Relaxed structures from a DFT study of an O vacancy holding one H in amorphous In-Ga oxide (In:Ga = 1:2)

They can include metastable forms and reference structures, such as a clean host or a free molecule. Learned potentials proposed many of the starting structures, and made any amorphous part.

A periodic cell (Ga48HIn24O107, charge +1), relaxed in r2SCAN:
180
Lattice="13.1812 0 0 0 13.1812 0 0 0 13.1812" pbc="T T T"
O 5.879 10.717 0.035
O 8.044 8.578 0.191
In 1.245 8.662 0.221
In 3.71 10.808 0.209
Ga 8.213 0.562 0.276
O 2.957 4.568 0.426
O 1.617 1.943 0.495
O 7.883 5.295 0.657
Ga 9.696 8.708 0.94
O 8.518 12.06 0.934
Ga 4.847 0.544 1.041
O 5.234 7.232 0.95
O 8.707 2.149 1.075
In 7.002 3.43 1.091
In 11.894 6.483 1.054
O 3.277 12.726 1.07
O 1.684 10.534 1.399
Ga 10.488 11.792 1.422
Ga 6.881 11.32 1.494
In 7.256 7.087 1.579
O 4.625 2.28 1.689
Ga 0.744 12.105 1.657
In 10.732 2.158 1.892
O 9.425 7.246 2.033
O 12.298 11.308 2.019
O 2.187 8.022 2.082
Ga 2.391 4.852 2.174
O 12.559 8.065 2.22
O 10.085 10.056 2.16
Ga 1.257 2.02 2.288
O 4.19 10.047 2.273
O 5.723 12.568 2.324
O 12.741 2.801 2.351
O 0.631 5.56 2.367
O 10.446 0.129 2.475
O 11.082 5.103 2.545
O 7.262 9.969 2.6
In 4.303 7.764 2.786
O 1.093 0.282 2.904
Ga 12.102 9.749 2.993
O 2.358 3.235 3.141
O 6.625 3.499 3.111
Ga 2.37 9.923 3.126
Ga 12.636 4.395 3.272
O 3.493 5.808 3.262
Ga 0.876 7.482 3.268
O 6.255 7.346 3.41
Ga 4.66 11.449 3.412
Ga 9.921 6.203 3.503
Ga 8.729 10.141 3.633
In 4.705 2.716 3.689
O 10.248 2.349 3.934
O 0.659 9.498 3.902
O 2.893 11.621 4.03
Ga 9.62 0.355 4.156
O 7.922 1.101 4.195
O 8.304 5.665 4.151
O 3.371 8.849 4.383
In 8.185 3.342 4.455
O 8.773 8.556 4.605
O 11.238 9.961 4.593
O 8.859 11.718 4.564
Ga 1.727 12.941 4.603
Ga 7.469 7.225 4.739
O 10.96 6.973 4.774
O 5.859 11.451 4.799
O 5.064 0.944 4.883
O 1.14 6.676 4.882
Ga 6.709 13.163 4.931
O 12.46 4.358 5.096
O 4.466 3.972 5.277
In 2.914 5.431 5.259
O 0.305 12.189 5.458
Ga 11.221 2.953 5.578
Ga 10.451 8.591 5.641
O 2.387 1.112 5.678
O 12.693 1.749 5.66
O 9.655 3.971 5.812
O 10.358 0.259 5.9
In 13.041 10.159 5.887
In 12.547 6.32 5.96
Ga 3.134 8.701 6.165
Ga 12.166 13.171 6.321
O 7.244 3.174 6.41
O 3.748 6.949 6.436
Ga 4.016 0.789 6.503
O 6.893 7.548 6.493
O 12.127 8.39 6.568
Ga 5.497 3.581 6.736
In 9.339 11.706 6.73
O 7.239 12.737 6.73
O 1.981 4.394 6.813
O 1.66 9.545 6.832
In 5.648 11.058 6.815
In 1.061 2.486 6.852
O 9.441 9.575 6.943
O 11.616 11.358 7.145
Ga 5.366 6.849 7.322
O 4.531 9.342 7.255
Ga 8.915 3.39 7.416
O 4.964 2.006 7.509
O 4.307 12.45 7.506
O 10.891 2.847 7.598
Ga 8.019 8.685 7.654
O 5.266 5.037 7.819
O 0.062 6.434 7.922
O 10.437 7.067 7.973
O 12.278 0.626 8.083
O 7.16 10.305 8.095
In 6.775 1.072 8.241
O 8.767 1.697 8.258
Ga 1.27 5.156 8.37
O 2.034 1.533 8.459
Ga 12.06 7.856 8.452
Ga 10.478 1.04 8.601
O 0.273 3.603 8.631
O 8.487 4.626 8.749
Ga 1.439 9.883 8.676
O 12.813 9.598 8.893
O 1.782 11.689 8.906
O 8.023 7.555 9.037
Ga 11.576 11.068 9.015
O 9.939 12.377 8.97
Ga 11.71 3.524 9.088
O 5.189 7.336 9.126
Ga 4.302 8.97 9.126
Ga 9.512 6.167 9.245
In 0.637 0.171 9.368
O 2.591 8.866 9.582
In 4.42 5.135 9.734
O 2.384 5.711 9.717
Ga 6.758 11.131 9.72
In 3.67 12.121 9.675
O 6.53 2.562 9.801
O 10.953 4.964 9.861
O 5.018 10.511 9.879
O 6.648 12.926 9.861
O 4.186 0.903 9.979
Ga 2.819 2.095 10.052
O 11.12 2.034 10.169
Ga 7.542 3.983 10.231
O 12.005 7.56 10.345
Ga 6.956 7.019 10.407
O 10.631 10.137 10.403
O 12.418 12.173 10.389
O 6.283 5.314 10.618
O 3.416 3.612 10.957
O 8.725 6.359 11.042
O 1.406 1.246 11.087
O 7.874 10.594 11.072
In 9.584 11.86 11.093
In 5.773 1.336 11.285
In 12.179 5.776 11.299
Ga 11.644 8.977 11.424
O 0.297 4.157 11.536
O 6.01 8.193 11.516
O 8.781 3.587 11.618
Ga 10.009 2.19 11.652
O 2.999 11.945 11.709
O 9.027 0.617 11.772
In 2.026 5.269 11.816
H 3.822 6.372 11.752
Ga 12.668 11.613 12.13
O 13.15 9.827 12.161
Ga 6.97 9.576 12.304
In 0.053 2.293 12.381
O 3.956 1.37 12.546
Ga 9.105 5.271 12.468
Ga 4.507 7.62 12.525
Ga 2.373 0.287 12.648
O 5.817 3.313 12.608
O 0.531 6.704 12.741
O 3.214 8.895 12.67
O 10.91 11.722 12.786
O 10.897 5.294 12.869
O 11.287 2.141 13.01
O 11.022 8.2 12.997
O 6.411 0.529 13.123
Ga 4.052 3.126 13.134
O 0.521 12.781 13.116

A periodic cell (Ga48HIn24O107, charge +1), relaxed in HSE06:
180
Lattice="13.1812 0 0 0 13.1812 0 0 0 13.1812" pbc="T T T"
O 5.887 10.705 0.029
Ga 4.061 3.116 0.083
O 8.054 8.594 0.191
In 1.278 8.668 0.197
In 3.723 10.815 0.206
Ga 8.194 0.558 0.26
O 2.94 4.555 0.436
O 1.582 1.923 0.512
O 7.913 5.334 0.643
O 8.507 12.067 0.928
In 11.973 6.482 1.036
O 5.228 7.242 0.951
Ga 9.705 8.698 0.95
Ga 4.845 0.53 1.06
O 8.721 2.139 1.055
In 7.081 3.474 1.077
O 3.285 12.717 1.054
O 1.689 10.535 1.401
Ga 10.485 11.786 1.416
Ga 6.883 11.311 1.487
In 7.246 7.116 1.568
Ga 0.744 12.1 1.658
O 4.55 2.228 1.762
In 10.734 2.125 1.883
O 12.297 11.309 2.021
O 9.363 7.286 2.072
O 2.176 8.027 2.069
Ga 2.36 4.856 2.181
O 10.078 10.063 2.156
Ga 1.229 2.021 2.304
O 12.709 2.801 2.347
O 0.608 5.568 2.342
O 12.528 8.058 2.258
O 4.192 10.044 2.273
O 5.722 12.55 2.32
O 10.437 0.119 2.471
O 11.088 5.159 2.524
O 7.257 9.978 2.607
In 4.296 7.755 2.787
O 1.095 0.275 2.913
Ga 12.103 9.755 2.996
O 2.286 3.262 3.149
O 6.666 3.47 3.083
Ga 2.375 9.928 3.116
Ga 12.616 4.404 3.252
O 3.47 5.813 3.262
Ga 0.873 7.509 3.268
O 6.249 7.335 3.4
Ga 4.672 11.433 3.418
Ga 9.919 6.226 3.495
Ga 8.725 10.136 3.631
In 4.784 2.694 3.719
O 10.253 2.347 3.919
O 0.662 9.506 3.899
O 2.902 11.621 4.024
Ga 9.624 0.355 4.154
O 7.933 1.099 4.225
O 8.315 5.662 4.158
O 3.358 8.841 4.369
In 8.204 3.351 4.454
O 8.76 8.564 4.616
O 11.24 9.955 4.595
O 8.863 11.715 4.56
Ga 1.736 12.932 4.612
Ga 7.468 7.221 4.726
O 10.925 6.966 4.809
O 5.856 11.452 4.814
O 5.1 0.94 4.904
O 1.131 6.666 4.86
Ga 6.737 13.146 4.961
O 12.442 4.371 5.071
O 4.46 3.949 5.275
In 2.912 5.422 5.251
O 0.313 12.189 5.476
Ga 11.233 2.953 5.571
Ga 10.442 8.596 5.648
O 2.407 1.09 5.698
O 12.708 1.761 5.689
O 9.667 3.949 5.811
O 10.38 0.242 5.881
In 12.547 6.331 5.935
In 13.031 10.161 5.886
Ga 3.122 8.702 6.15
Ga 12.176 13.177 6.331
O 7.249 3.236 6.381
O 3.742 6.95 6.41
Ga 4.044 0.781 6.51
O 6.879 7.544 6.477
O 12.123 8.394 6.563
Ga 5.504 3.58 6.737
In 9.365 11.699 6.705
O 7.261 12.706 6.749
O 1.974 4.399 6.804
O 1.652 9.554 6.819
In 5.646 11.047 6.818
In 1.082 2.489 6.857
O 9.416 9.581 6.938
O 11.604 11.355 7.15
O 4.514 9.344 7.238
Ga 5.355 6.851 7.304
Ga 8.911 3.377 7.404
O 5.015 1.991 7.508
O 4.334 12.45 7.517
O 10.886 2.831 7.599
Ga 8.004 8.675 7.647
O 5.237 5.04 7.801
O 0.043 6.428 7.892
O 10.429 7.106 8.006
O 12.273 0.606 8.098
O 7.12 10.268 8.106
O 8.76 1.674 8.211
In 6.788 1.036 8.277
Ga 1.257 5.166 8.359
Ga 12.066 7.86 8.45
O 2.014 1.541 8.47
Ga 10.474 1.037 8.606
O 0.263 3.616 8.62
Ga 1.438 9.898 8.663
O 8.506 4.6 8.756
O 12.815 9.605 8.877
O 1.801 11.697 8.917
O 7.994 7.52 9.01
Ga 11.579 11.073 9.023
O 9.947 12.379 8.994
Ga 11.701 3.523 9.076
O 5.166 7.333 9.107
Ga 4.288 8.971 9.105
Ga 9.508 6.16 9.236
In 0.644 0.166 9.37
O 2.582 8.872 9.559
In 4.396 5.162 9.705
O 2.359 5.735 9.71
Ga 6.744 11.114 9.72
In 3.683 12.125 9.687
O 10.972 4.977 9.848
O 6.586 2.519 9.851
O 5.003 10.5 9.874
O 6.603 12.902 9.87
O 4.164 0.909 9.997
Ga 2.802 2.104 10.055
O 11.091 2.047 10.161
Ga 7.55 3.982 10.237
Ga 6.949 7 10.395
O 12.048 7.566 10.351
O 10.65 10.14 10.423
O 12.444 12.161 10.388
O 6.267 5.299 10.584
O 3.41 3.639 10.88
O 8.718 6.352 11.023
O 1.392 1.254 11.091
O 7.875 10.597 11.063
In 9.587 11.852 11.096
In 5.726 1.36 11.306
In 12.198 5.778 11.281
Ga 11.654 8.968 11.435
O 6.025 8.177 11.516
O 8.792 3.6 11.631
O 0.306 4.167 11.554
Ga 10.005 2.187 11.658
O 3.025 11.963 11.714
O 9.035 0.608 11.776
In 2.049 5.245 11.802
H 3.821 6.371 11.755
Ga 12.67 11.607 12.131
O 13.15 9.822 12.18
Ga 6.981 9.572 12.293
In 0.058 2.308 12.387
Ga 9.136 5.293 12.455
Ga 4.516 7.627 12.522
O 3.933 1.413 12.567
Ga 2.371 0.291 12.652
O 5.797 3.331 12.695
O 0.555 6.712 12.738
O 3.233 8.91 12.662
O 10.912 11.729 12.784
O 10.923 5.335 12.854
O 11.296 2.146 13.002
O 11.031 8.196 13.011
O 6.391 0.548 13.123
O 0.534 12.756 13.116

A periodic cell (Ga48HIn24O107, net moment 1 μB), relaxed in r2SCAN:
180
Lattice="13.1812 0 0 0 13.1812 0 0 0 13.1812" pbc="T T T"
O 5.811 10.704 0.008
O 7.932 8.518 0.23
In 3.639 10.778 0.188
Ga 8.174 0.553 0.269
O 3.182 4.614 0.427
In 1.115 8.651 0.381
O 1.547 1.941 0.482
O 7.809 5.21 0.697
Ga 9.564 8.799 0.946
O 8.501 12.048 0.915
Ga 4.829 0.573 1.022
O 5.207 7.26 0.955
O 3.267 12.742 1.039
O 8.643 2.128 1.087
In 11.607 6.637 1.077
In 6.851 3.331 1.163
O 1.674 10.537 1.394
Ga 6.835 11.337 1.44
Ga 10.467 11.806 1.41
In 7.219 6.988 1.587
Ga 0.726 12.108 1.644
O 4.949 2.235 1.756
In 10.705 2.178 1.9
O 9.515 7.234 1.984
O 12.273 11.289 1.958
Ga 2.589 4.708 2.108
O 2.195 8.066 2.143
O 4.163 10.045 2.242
O 10.025 10.095 2.168
Ga 1.264 2.002 2.284
O 12.609 8.061 2.304
O 5.712 12.554 2.322
O 12.744 2.771 2.397
O 10.442 0.139 2.476
O 0.804 5.429 2.453
O 11.129 5.154 2.599
O 7.22 9.989 2.557
In 4.314 7.788 2.791
O 1.076 0.258 2.91
Ga 12.164 9.776 3.02
O 2.484 3.113 3.116
O 6.673 3.612 3.208
Ga 0.945 7.208 3.157
Ga 2.358 9.933 3.156
Ga 12.672 4.377 3.269
O 3.521 5.82 3.252
O 6.267 7.355 3.408
Ga 4.686 11.419 3.406
Ga 9.932 6.223 3.539
Ga 8.662 10.198 3.612
In 4.822 2.624 3.742
O 10.247 2.399 3.949
O 0.658 9.757 3.928
O 2.938 11.638 4.033
Ga 9.632 0.428 4.148
O 7.925 1.133 4.238
O 8.323 5.712 4.183
O 3.436 8.907 4.386
In 8.227 3.379 4.514
O 8.763 8.596 4.55
O 8.771 11.779 4.545
O 11.216 10.02 4.574
Ga 1.758 12.932 4.597
O 10.921 7.009 4.832
Ga 7.469 7.264 4.75
O 5.897 11.358 4.791
O 5.142 0.836 4.906
O 1.222 6.789 4.904
Ga 6.807 13.05 4.904
O 12.494 4.414 5.103
In 3.002 5.413 5.218
O 4.509 3.91 5.303
Ga 10.423 8.665 5.61
O 0.364 12.246 5.553
O 2.451 1.107 5.653
O 12.688 1.786 5.67
Ga 11.272 3.032 5.687
O 10.383 0.254 5.865
O 9.706 4.011 5.879
In 12.605 6.404 5.892
In 13.018 10.209 5.865
Ga 3.137 8.667 6.135
Ga 12.175 0.033 6.326
O 3.827 6.948 6.384
Ga 4.075 0.745 6.49
O 7.296 3.235 6.461
O 6.906 7.557 6.504
O 12.084 8.438 6.57
O 2.012 4.401 6.707
In 9.358 11.743 6.725
O 7.281 12.648 6.746
In 1.13 2.482 6.784
Ga 5.537 3.569 6.781
O 1.646 9.516 6.782
In 5.686 11.015 6.81
O 9.379 9.614 6.902
O 11.595 11.367 7.138
Ga 5.409 6.794 7.339
O 4.446 9.394 7.277
O 5.018 1.961 7.501
Ga 8.977 3.4 7.491
O 4.359 12.42 7.52
Ga 8.08 8.636 7.727
O 10.923 2.921 7.753
O 5.251 5.014 7.864
O 0.037 6.481 7.876
O 12.27 0.612 8.096
In 6.813 1.013 8.236
O 8.795 1.635 8.164
Ga 1.238 5.144 8.232
O 10.336 7.35 8.245
O 7.09 10.185 8.167
O 2.053 1.52 8.42
O 0.259 3.614 8.419
Ga 12.065 7.905 8.449
Ga 1.423 10.011 8.544
Ga 10.504 1.093 8.634
O 8.492 4.617 8.815
O 12.842 9.645 8.87
O 1.825 11.745 8.86
O 7.896 7.436 9.034
Ga 11.561 11.105 9.017
O 9.953 12.371 9.001
O 5.103 7.324 9.113
Ga 4.344 8.981 9.102
Ga 11.848 3.556 9.341
Ga 9.489 6.161 9.338
In 0.644 0.205 9.372
O 2.375 5.892 9.444
O 2.547 8.926 9.519
In 3.705 12.131 9.68
O 6.609 2.471 9.784
In 4.337 5.219 9.784
Ga 6.744 11.066 9.758
O 10.996 5.115 9.852
O 6.651 12.857 9.852
O 4.217 0.884 9.983
Ga 2.851 2.083 9.99
O 4.981 10.475 9.952
O 11.085 1.983 10.22
Ga 7.493 3.948 10.259
O 12.449 7.59 10.395
O 10.656 10.1 10.385
O 12.46 12.16 10.375
Ga 6.944 6.977 10.5
O 6.248 5.286 10.625
In 1.614 7.446 10.695
O 3.522 3.575 10.801
O 13.031 3.868 11.04
O 1.448 1.25 11.064
O 8.686 6.384 11.131
O 7.863 10.523 11.109
In 9.552 11.83 11.095
In 5.792 1.312 11.29
In 12.232 5.71 11.436
Ga 11.674 8.968 11.431
O 5.939 8.168 11.515
O 8.779 3.565 11.605
H 3.884 6.343 11.623
Ga 9.993 2.16 11.701
O 2.985 11.949 11.695
O 8.989 0.595 11.771
Ga 12.658 11.627 12.129
O 13.156 9.842 12.174
In 0.048 2.348 12.346
Ga 6.886 9.528 12.323
O 5.889 3.247 12.5
Ga 9.034 5.207 12.505
Ga 4.431 7.507 12.533
Ga 2.374 0.326 12.633
O 3.934 1.451 12.573
O 3.089 8.802 12.615
Ga 4.032 3.321 12.705
O 10.893 11.738 12.765
O 10.808 5.276 12.911
O 0.15 6.824 12.958
O 10.867 8.321 12.958
O 6.379 0.412 13.086
O 11.271 2.116 13.054
O 0.526 12.774 13.103

A periodic cell (Ga48HIn24O107, net moment 1 μB), relaxed in HSE06:
180
Lattice="13.1812 0 0 0 13.1812 0 0 0 13.1812" pbc="T T T"
O 5.814 10.698 0.004
O 7.92 8.534 0.247
In 3.648 10.797 0.197
Ga 8.161 0.548 0.251
O 3.176 4.606 0.433
In 1.155 8.649 0.352
O 1.508 1.923 0.491
O 7.804 5.216 0.687
O 5.198 7.258 0.949
O 8.488 12.052 0.905
Ga 4.829 0.586 1.02
Ga 9.555 8.799 0.954
O 3.275 12.753 1.035
O 8.64 2.116 1.072
In 11.603 6.666 1.079
In 6.867 3.33 1.158
O 1.679 10.533 1.396
Ga 6.83 11.339 1.436
Ga 10.46 11.795 1.41
In 7.206 6.986 1.567
Ga 0.716 12.091 1.653
O 4.979 2.234 1.77
In 10.701 2.146 1.898
O 9.499 7.239 1.987
O 12.263 11.272 1.958
Ga 2.588 4.683 2.112
O 2.188 8.063 2.131
O 4.163 10.047 2.246
O 9.993 10.103 2.164
Ga 1.244 1.987 2.293
O 5.703 12.552 2.308
O 12.725 2.758 2.411
O 0.808 5.401 2.447
O 12.597 8.042 2.354
O 10.433 0.126 2.475
O 11.142 5.197 2.599
O 7.195 10.017 2.58
In 4.309 7.778 2.782
O 1.074 0.241 2.921
Ga 12.189 9.769 3.032
O 2.477 3.091 3.101
Ga 0.954 7.173 3.13
O 6.71 3.597 3.202
Ga 2.363 9.934 3.153
Ga 12.658 4.374 3.26
O 3.501 5.818 3.253
O 6.267 7.342 3.386
Ga 4.695 11.419 3.403
Ga 9.931 6.239 3.542
Ga 8.649 10.199 3.612
In 4.871 2.62 3.745
O 10.242 2.394 3.932
O 0.667 9.804 3.934
O 2.949 11.639 4.035
Ga 9.636 0.427 4.151
O 8.333 5.713 4.192
O 7.934 1.127 4.261
O 3.426 8.889 4.37
In 8.245 3.375 4.517
O 8.753 8.599 4.548
O 11.223 10.005 4.572
O 8.779 11.771 4.554
Ga 1.761 12.917 4.61
Ga 7.466 7.261 4.734
O 5.888 11.379 4.804
O 5.161 0.849 4.914
O 1.212 6.775 4.882
O 10.888 6.999 4.871
Ga 6.818 13.051 4.929
O 12.48 4.427 5.092
In 3.005 5.408 5.215
O 4.512 3.899 5.294
Ga 10.416 8.668 5.613
O 0.364 12.248 5.577
O 2.456 1.083 5.682
O 12.697 1.797 5.705
Ga 11.29 3.043 5.704
O 10.399 0.235 5.854
O 9.714 3.984 5.88
In 12.604 6.421 5.871
In 13.01 10.214 5.866
Ga 3.127 8.671 6.12
Ga 12.179 0.039 6.341
O 3.812 6.95 6.372
Ga 4.096 0.743 6.49
O 7.306 3.271 6.451
O 6.889 7.549 6.487
O 12.083 8.447 6.566
O 2.004 4.393 6.687
In 9.374 11.732 6.703
In 1.144 2.476 6.802
Ga 5.546 3.566 6.773
O 1.644 9.529 6.776
In 5.676 11.022 6.811
O 7.297 12.635 6.758
O 9.355 9.608 6.895
O 11.58 11.361 7.15
Ga 5.393 6.791 7.322
O 4.438 9.399 7.255
O 5.059 1.95 7.494
Ga 8.981 3.396 7.49
O 4.367 12.423 7.525
Ga 8.048 8.634 7.71
O 10.926 2.92 7.763
O 5.226 5.013 7.844
O 0.042 6.489 7.847
O 12.268 0.596 8.114
O 8.802 1.627 8.146
Ga 1.232 5.148 8.205
O 7.059 10.172 8.162
In 6.833 0.999 8.252
O 10.351 7.357 8.271
O 2.031 1.534 8.45
O 0.256 3.628 8.418
Ga 12.075 7.907 8.444
Ga 1.426 10.02 8.537
Ga 10.506 1.092 8.651
O 8.51 4.608 8.821
O 12.848 9.646 8.864
O 1.842 11.745 8.883
O 7.898 7.432 9.017
Ga 11.563 11.106 9.028
O 9.963 12.376 9.031
O 5.098 7.33 9.092
Ga 4.339 8.985 9.075
Ga 11.848 3.565 9.344
Ga 9.5 6.16 9.339
In 0.65 0.195 9.38
O 2.374 5.879 9.421
O 2.546 8.917 9.494
In 3.716 12.139 9.696
O 6.645 2.449 9.805
In 4.332 5.218 9.763
Ga 6.736 11.062 9.752
O 6.617 12.847 9.842
O 11.009 5.124 9.865
O 4.971 10.473 9.932
O 4.201 0.893 9.997
Ga 2.833 2.084 10.018
O 11.077 2 10.225
Ga 7.503 3.948 10.259
O 12.469 7.586 10.398
O 10.676 10.102 10.403
O 12.482 12.146 10.38
Ga 6.942 6.969 10.477
O 6.24 5.281 10.589
In 1.623 7.434 10.654
O 3.529 3.583 10.791
O 1.43 1.251 11.075
O 13.028 3.879 11.059
O 8.672 6.372 11.118
O 7.861 10.534 11.101
In 9.561 11.822 11.102
In 5.77 1.33 11.292
Ga 11.688 8.958 11.441
In 12.237 5.717 11.45
O 5.957 8.161 11.509
O 8.786 3.571 11.608
H 3.869 6.37 11.606
Ga 9.991 2.159 11.709
O 3.006 11.966 11.705
O 9.005 0.586 11.773
Ga 12.657 11.619 12.135
O 13.154 9.838 12.193
Ga 6.891 9.53 12.315
In 0.042 2.361 12.35
O 5.888 3.253 12.511
Ga 9.036 5.214 12.501
Ga 4.439 7.529 12.524
Ga 2.367 0.329 12.646
O 3.916 1.476 12.582
O 3.116 8.833 12.625
Ga 4.036 3.341 12.696
O 10.893 11.743 12.768
O 10.803 5.317 12.909
O 0.134 6.847 12.975
O 10.856 8.333 12.963
O 6.367 0.425 13.068
O 11.272 2.129 13.058
O 0.534 12.748 13.113

A periodic cell (Ga48HIn24O107, charge -1), relaxed in r2SCAN:
180
Lattice="13.1812 0 0 0 13.1812 0 0 0 13.1812" pbc="T T T"
O 5.825 10.72 0.022
In 1.17 8.61 0.241
In 3.655 10.782 0.199
Ga 8.179 0.559 0.263
O 7.878 8.547 0.275
O 3.117 4.592 0.407
O 1.531 1.918 0.483
O 7.838 5.197 0.672
O 5.193 7.2 0.937
O 8.501 12.058 0.918
Ga 4.832 0.573 1.003
O 3.271 12.741 1.044
O 8.648 2.124 1.097
In 6.864 3.334 1.14
In 11.518 6.683 1.105
Ga 9.474 8.841 1.059
O 1.674 10.514 1.361
Ga 10.471 11.805 1.427
Ga 6.848 11.337 1.46
In 7.198 6.947 1.578
Ga 0.714 12.069 1.64
O 4.947 2.244 1.727
In 10.704 2.165 1.912
O 12.263 11.261 1.973
Ga 2.547 4.707 2.095
O 9.435 7.248 2.058
O 2.136 8.056 2.126
O 4.169 10.028 2.244
Ga 1.245 1.988 2.286
O 9.999 10.133 2.251
O 5.704 12.558 2.311
O 12.734 2.771 2.416
O 10.446 0.128 2.507
O 0.788 5.414 2.484
O 12.478 8.006 2.473
O 11.076 5.142 2.616
O 7.232 10.025 2.616
In 4.287 7.77 2.759
O 1.063 0.237 2.897
O 2.487 3.096 3.095
Ga 12.137 9.761 3.067
Ga 2.339 9.905 3.124
O 6.677 3.605 3.191
O 3.519 5.803 3.22
Ga 0.88 7.214 3.163
Ga 12.635 4.388 3.279
O 6.253 7.366 3.401
Ga 4.681 11.414 3.395
Ga 9.918 6.216 3.595
In 4.788 2.651 3.705
Ga 8.665 10.221 3.692
O 0.656 9.784 3.931
O 10.244 2.378 3.962
O 2.935 11.623 4.016
Ga 9.636 0.411 4.184
O 7.925 1.122 4.203
O 8.297 5.71 4.225
O 3.405 8.878 4.368
In 8.22 3.349 4.508
O 8.752 8.626 4.636
O 11.218 10.018 4.64
O 8.782 11.789 4.628
Ga 1.754 12.913 4.58
Ga 7.462 7.284 4.745
O 5.883 11.409 4.792
O 5.127 0.897 4.92
O 1.184 6.779 4.913
O 10.907 7.002 4.881
Ga 6.776 13.104 4.92
O 12.456 4.419 5.114
In 2.97 5.427 5.182
O 4.529 3.957 5.258
O 2.433 1.102 5.628
O 12.67 1.763 5.641
O 0.368 12.239 5.552
Ga 11.267 3.023 5.687
Ga 10.445 8.645 5.689
O 10.376 0.258 5.917
O 9.688 3.992 5.87
In 13.052 10.199 5.89
In 12.577 6.391 5.97
Ga 3.144 8.669 6.129
Ga 12.179 0.012 6.339
O 3.833 6.942 6.355
Ga 4.042 0.778 6.5
O 7.305 3.111 6.469
O 6.914 7.579 6.508
O 1.96 4.339 6.59
O 12.133 8.442 6.612
Ga 5.556 3.563 6.713
In 1.097 2.428 6.784
O 1.67 9.507 6.821
In 5.659 11.071 6.808
In 9.348 11.757 6.799
O 7.248 12.728 6.755
O 9.438 9.626 6.987
O 4.492 9.389 7.235
O 11.659 11.367 7.184
Ga 5.406 6.8 7.305
O 4.961 2.013 7.509
Ga 9.009 3.426 7.503
O 4.3 12.436 7.508
O 10.96 2.938 7.747
Ga 8.038 8.685 7.687
O 5.389 5.017 7.799
O 10.42 7.075 7.948
O 0.115 6.477 7.951
O 12.313 0.652 8.085
O 7.115 10.277 8.123
In 6.819 1.111 8.213
Ga 1.318 5.098 8.165
O 8.814 1.706 8.272
O 2.067 1.46 8.405
O 0.322 3.587 8.439
Ga 12.015 7.848 8.494
Ga 10.539 1.118 8.63
Ga 1.432 9.904 8.615
O 8.504 4.671 8.779
O 1.8 11.665 8.907
O 12.845 9.566 8.957
Ga 11.588 11.065 9.039
O 9.958 12.41 8.96
O 2.677 5.791 9.138
O 5.282 7.374 9.074
O 8.093 7.611 9.104
Ga 4.417 8.984 9.071
Ga 9.59 6.18 9.318
In 0.648 0.16 9.373
Ga 11.906 3.566 9.362
O 2.647 8.85 9.507
In 4.484 5.018 9.714
Ga 6.766 11.14 9.737
In 3.679 12.114 9.68
O 6.537 2.578 9.759
O 6.7 12.934 9.833
O 11 5.051 9.908
O 5.018 10.511 9.906
O 4.222 0.863 9.979
Ga 2.839 2.046 9.985
O 11.146 1.975 10.23
Ga 7.56 3.983 10.233
Ga 6.97 7.02 10.407
O 11.778 7.57 10.39
O 10.597 10.179 10.397
O 12.44 12.161 10.382
In 1.762 7.157 10.547
O 6.301 5.313 10.611
O 3.505 3.534 10.808
O 1.44 1.229 11.06
O 13.074 3.901 11.053
O 8.688 6.349 11.086
O 7.848 10.587 11.111
In 9.552 11.889 11.082
In 5.794 1.347 11.269
In 12.326 5.801 11.424
O 5.971 8.182 11.494
Ga 11.522 8.99 11.489
O 8.789 3.549 11.602
H 3.902 6.377 11.557
Ga 10.03 2.175 11.691
O 2.989 11.941 11.7
O 8.997 0.627 11.766
Ga 12.64 11.605 12.133
O 13.083 9.815 12.156
In 0.055 2.372 12.336
Ga 6.891 9.553 12.306
O 5.861 3.268 12.496
Ga 9.074 5.215 12.472
Ga 4.466 7.511 12.494
Ga 2.36 0.309 12.64
O 3.925 1.435 12.567
Ga 4.006 3.301 12.725
O 3.166 8.828 12.651
O 10.884 11.777 12.781
O 10.834 5.312 12.888
O 6.387 0.444 13.067
O 11.282 2.12 13.065
O 0.042 6.874 13.082
O 10.789 8.428 13.081
O 0.525 12.743 13.102
